Relaxed surfaces of LiAl (Pm-3m)

Miller indices refer to the conventional cell with roughly a = 3.1 Å. A slab's termination, or an adsorbate's site, needn't be the most stable one. Unless it was free, the lattice is the bulk crystal's, which may come from another functional.

A (110) slab (7 Al and 7 Li atoms), relaxed in r2SCAN:
14
Lattice="3.1264 0 0 0 4.4215 0 0 0 27.3244" pbc="T T F"
Li 0 0 6.411
Al 1.563 2.211 7.144
Al 1.563 0 8.832
Li 0 2.211 9.382
Li 0 0 11.294
Al 1.563 2.211 11.589
Al 1.563 0 13.662
Li 0 2.211 13.662
Al 1.563 2.211 15.736
Li 0 0 16.03
Li 0 2.211 17.942
Al 1.563 0 18.493
Al 1.563 2.211 20.18
Li 0 0 20.914

A (210) slab (11 Al and 11 Li atoms), relaxed in r2SCAN with the first 10 atoms held:
22
Lattice="3.1264 0 0 0 6.9909 0 0 0 28.741" pbc="T T F"
Al 1.563 4.894 11.225
Li 0 0 11.924
Al 1.563 2.097 12.623
Li 0 4.195 13.322
Al 1.563 6.292 14.021
Li 0 1.398 14.72
Al 1.563 3.495 15.419
Li 0 5.593 16.118
Al 1.563 0.699 16.817
Li 0 2.796 17.516
Al 1.563 6.056 7.197
Li 0 1.415 7.353
Al 1.563 3.594 8.446
Li 0 5.626 9.295
Al 1.563 0.772 9.656
Li 0 2.803 10.553
Al 1.563 4.835 18.342
Li 0 6.96 18.736
Al 1.563 1.98 19.619
Li 0 4.091 20.551
Al 1.563 6.356 20.781
Li 0 1.332 21.786

A (310) slab (15 Al and 15 Li atoms), relaxed in r2SCAN:
30
Lattice="3.1264 0 0 0 9.8867 0 0 0 27.9014" pbc="T T F"
Li 0 0.18 6.948
Al 1.563 4.649 7.224
Li 0 6.949 7.446
Al 1.563 2.13 8.118
Al 1.563 8.839 8.84
Li 0 3.959 9.325
Al 1.563 6.13 9.727
Li 0 0.915 10.014
Li 0 8.013 10.932
Al 1.563 2.819 11.143
Li 0 4.992 11.881
Al 1.563 0.051 12.052
Al 1.563 6.997 12.907
Li 0 1.951 13.108
Al 1.563 3.955 13.951
Li 0 8.898 13.951
Li 0 5.958 14.793
Al 1.563 0.912 14.994
Al 1.563 7.858 15.849
Li 0 2.918 16.021
Al 1.563 5.09 16.759
Li 0 9.783 16.969
Li 0 6.994 17.887
Al 1.563 1.779 18.174
Li 0 3.95 18.576
Al 1.563 8.957 19.061
Al 1.563 5.78 19.784
Li 0 0.961 20.456
Al 1.563 3.26 20.677
Li 0 7.729 20.953

A (100) slab (10 Al and 10 Li atoms), relaxed in r2SCAN:
20
Lattice="3.1264 0 0 0 6.2529 0 0 0 29.6922" pbc="T T F"
Li 0 0 7.223
Al 1.563 1.785 8.638
Al 1.563 4.468 8.638
Li 0 0 10.114
Li 0 3.126 10.378
Al 1.563 1.475 11.784
Al 1.563 4.778 11.784
Li 0 3.126 13.277
Li 0 0 13.355
Al 1.563 1.563 14.846
Al 1.563 4.69 14.846
Li 0 3.126 16.338
Li 0 0 16.415
Al 1.563 1.652 17.909
Al 1.563 4.601 17.909
Li 0 0 19.314
Li 0 3.126 19.578
Al 1.563 1.342 21.054
Al 1.563 4.911 21.054
Li 0 3.126 22.469
